Relaxed crystal structures

V2Se9 (C2/c), relaxed in r2SCAN+rVV10:
{"group": "C2/c", "cell": {"a": 10.705, "b": 12.462, "c": 8.146, "beta": 94.73}, "sites": [["V", "8f", 0.1261, 0.2328, 0.4117], ["Se", "4e", 0, 0.0852, 0.25], ["Se", "8f", 0.0599, 0.1512, 0.9609], ["Se", "8f", 0.1011, 0.3109, 0.1093], ["Se", "8f", 0.1658, 0.341, 0.676], ["Se", "8f", 0.2396, 0.4139, 0.4441]]}

VSe (P63/mmc), relaxed in r2SCAN+rVV10:
{"group": "P6_3/mmc", "cell": {"a": 3.728, "c": 6.03}, "sites": [["V", "2a", 0, 0, 0], ["Se", "2c", "1/3", "2/3", 0.25]]}

VSe (P63/mmc), relaxed in HSE06+D3:
{"group": "P6_3/mmc", "cell": {"a": 3.684, "c": 5.972}, "sites": [["V", "2a", 0, 0, 0], ["Se", "2c", "1/3", "2/3", 0.25]]}

VSe (R-3m), relaxed in r2SCAN+rVV10:
{"group": "R-3m", "cell": {"a": 3.839, "c": 8.741}, "sites": [["V", "3a", 0, 0, 0], ["Se", "3b", 0, 0, 0.5]]}

VSe (R-3m), relaxed in r2SCAN+rVV10:
{"group": "R-3m", "cell": {"a": 3.737, "c": 27.31}, "sites": [["V", "3a", 0, 0, 0], ["V", "6c", 0, 0, 0.1095], ["Se", "3b", 0, 0, 0.5], ["Se", "6c", 0, 0, 0.2783]]}

VSe5 (C2), relaxed in r2SCAN+rVV10:
{"group": "C2", "cell": {"a": 14.084, "b": 5.791, "c": 3.635, "beta": 95.3}, "sites": [["V", "2b", 0, 0, 0.5], ["Se", "2a", 0, 0.6938, 0], ["Se", "4c", 0.1611, 0.8362, 0.3482], ["Se", "4c", 0.113, 0.1897, 0.0732]]}

VSe5 (C2221), relaxed in r2SCAN+rVV10:
{"group": "C222_1", "cell": {"a": 15.18, "b": 5.744, "c": 6.894}, "sites": [["V", "4a", 0.9671, 0, 0], ["Se", "4b", 0, 0.3202, 0.25], ["Se", "8c", 0.162, 0.8162, 0.6936], ["Se", "8c", 0.103, 0.1743, 0.8]]}

V2Se3 (R-3c), relaxed in r2SCAN+rVV10:
{"group": "R-3c", "cell": {"a": 6.356, "c": 16.989}, "sites": [["V", "12c", 0, 0, 0.3377], ["Se", "18e", 0.3269, 0, 0.25]]}

VSe2 (Pa-3), relaxed in r2SCAN+D4:
{"group": "Pa-3", "cell": {"a": 6.224}, "sites": [["V", "4a", 0, 0, 0], ["Se", "8c", 0.3873, 0.3873, 0.3873]]}

VSe2 (Pa-3), relaxed in r2SCAN+rVV10:
{"group": "Pa-3", "cell": {"a": 6.221}, "sites": [["V", "4a", 0, 0, 0], ["Se", "8c", 0.387, 0.387, 0.387]]}

VSe2 (Pnnm), relaxed in r2SCAN+D4:
{"group": "Pnnm", "cell": {"a": 5.119, "b": 6.247, "c": 3.82}, "sites": [["V", "2a", 0, 0, 0], ["Se", "4g", 0.1969, 0.3783, 0]]}

VSe2 (Pa-3), relaxed in HSE06+D3:
{"group": "Pa-3", "cell": {"a": 6.146}, "sites": [["V", "4a", 0, 0, 0], ["Se", "8c", 0.3885, 0.3885, 0.3885]]}
